Relaxed crystal structures

BaErCuS3 (Cmcm), relaxed in r2SCAN:
{"group": "Cmcm", "cell": {"a": 3.982, "b": 13.515, "c": 10.132}, "sites": [["Ba", "4c", 0, 0.256, 0.25], ["Er", "4a", 0, 0, 0], ["Cu", "4c", 0, 0.5322, 0.25], ["S", "4c", 0, 0.9352, 0.25], ["S", "8f", 0, 0.3696, 0.562]]}

BaCu4S3 (Cmcm), relaxed in r2SCAN:
{"group": "Cmcm", "cell": {"a": 3.916, "b": 15.317, "c": 9.695}, "sites": [["Ba", "4c", 0, 0.2601, 0.25], ["Cu", "8f", 0, 0.066, 0.0933], ["Cu", "8f", 0, 0.4603, 0.1113], ["S", "4c", 0, 0.947, 0.25], ["S", "8f", 0, 0.3564, 0.5582]]}

BaCu4S3 (Cmcm), relaxed in r2SCAN:
{"group": "Cmcm", "cell": {"a": 3.932, "b": 14.476, "c": 10.094}, "sites": [["Ba", "4c", 0, 0.2543, 0.25], ["Cu", "8f", 0, 0.9078, 0.0217], ["Cu", "8f", 0, 0.5022, 0.1268], ["S", "4c", 0, 0.942, 0.25], ["S", "8f", 0, 0.3508, 0.5516]]}

BaCu2S2 (I4/mmm), relaxed in r2SCAN:
{"group": "I4/mmm", "cell": {"a": 3.886, "c": 12.636}, "sites": [["Ba", "2a", 0, 0, 0], ["Cu", "4d", 0, 0.5, 0.25], ["S", "4e", 0, 0, 0.3598]]}

BaCu4S3 (P4/mmm), relaxed in r2SCAN:
{"group": "P4/mmm", "cell": {"a": 3.892, "c": 9.091}, "sites": [["Ba", "1a", 0, 0, 0], ["Cu", "4i", 0, 0.5, 0.3429], ["S", "1b", 0, 0, 0.5], ["S", "2h", 0.5, 0.5, 0.1961]]}

Ba2Cu7S6 (Amm2), relaxed in r2SCAN:
{"group": "Amm2", "cell": {"a": 10.053, "b": 3.961, "c": 13.993}, "sites": [["Ba", "2a", 0, 0, 0.2581], ["Ba", "2b", 0.5, 0, 0.754], ["Cu", "4c", 0.2158, 0, 0.8978], ["Cu", "4c", 0.2752, 0, 0.0967], ["Cu", "2a", 0, 0, 0.5307], ["Cu", "4c", 0.3727, 0, 0.5072], ["S", "2a", 0, 0, 0.9414], ["S", "2b", 0.5, 0, 0.061], ["S", "4c", 0.3015, 0, 0.3542], ["S", "4c", 0.1867, 0, 0.631]]}

BaCu5S4 (Cm), relaxed in r2SCAN:
{"group": "Cm", "cell": {"a": 14.36, "b": 3.76, "c": 10.693, "beta": 138.96}, "sites": [["Ba", "2a", 0, 0, 0], ["Cu", "2a", 0.9575, 0, 0.617], ["Cu", "2a", 0.3549, 0, 0.2924], ["Cu", "2a", 0.0178, 0, 0.3638], ["Cu", "2a", 0.6275, 0, 0.6716], ["Cu", "2a", 0.2188, 0, 0.9095], ["S", "2a", 0.557, 0, 0.8082], ["S", "2a", 0.7762, 0, 0.3052], ["S", "2a", 0.4495, 0, 0.193], ["S", "2a", 0.2206, 0, 0.6807]]}

BaCu5S4 (Cm), relaxed in r2SCAN:
{"group": "Cm", "cell": {"a": 13.708, "b": 3.757, "c": 9.916, "beta": 135.43}, "sites": [["Ba", "2a", 0, 0, 0], ["Cu", "2a", 0.3255, 0, 0.5413], ["Cu", "2a", 0.3589, 0, 0.3315], ["Cu", "2a", 0.0063, 0, 0.3606], ["Cu", "2a", 0.6378, 0, 0.656], ["Cu", "2a", 0.1944, 0, 0.9067], ["S", "2a", 0.5651, 0, 0.8006], ["S", "2a", 0.7629, 0, 0.3395], ["S", "2a", 0.4216, 0, 0.1763], ["S", "2a", 0.2286, 0, 0.6541]]}

BaCu5S4 (I-4m2), relaxed in r2SCAN:
{"group": "I-4m2", "cell": {"a": 3.865, "c": 23.169}, "sites": [["Ba", "2a", 0, 0, 0], ["Cu", "4f", 0, 0.5, 0.1337], ["Cu", "4f", 0, 0.5, 0.8586], ["Cu", "2c", 0, 0.5, 0.25], ["S", "4e", 0, 0, 0.423], ["S", "4e", 0, 0, 0.1957]]}

BaCu5S4 (Imm2), relaxed in r2SCAN:
{"group": "Imm2", "cell": {"a": 3.859, "b": 3.928, "c": 23.176}, "sites": [["Ba", "2a", 0, 0, 0], ["Cu", "2b", 0, 0.5, 0.1203], ["Cu", "2b", 0, 0.5, 0.3593], ["Cu", "2b", 0, 0.5, 0.8563], ["Cu", "2b", 0, 0.5, 0.2351], ["Cu", "2b", 0, 0.5, 0.7289], ["S", "2a", 0, 0, 0.4117], ["S", "2a", 0, 0, 0.5671], ["S", "2a", 0, 0, 0.1775], ["S", "2a", 0, 0, 0.7938]]}
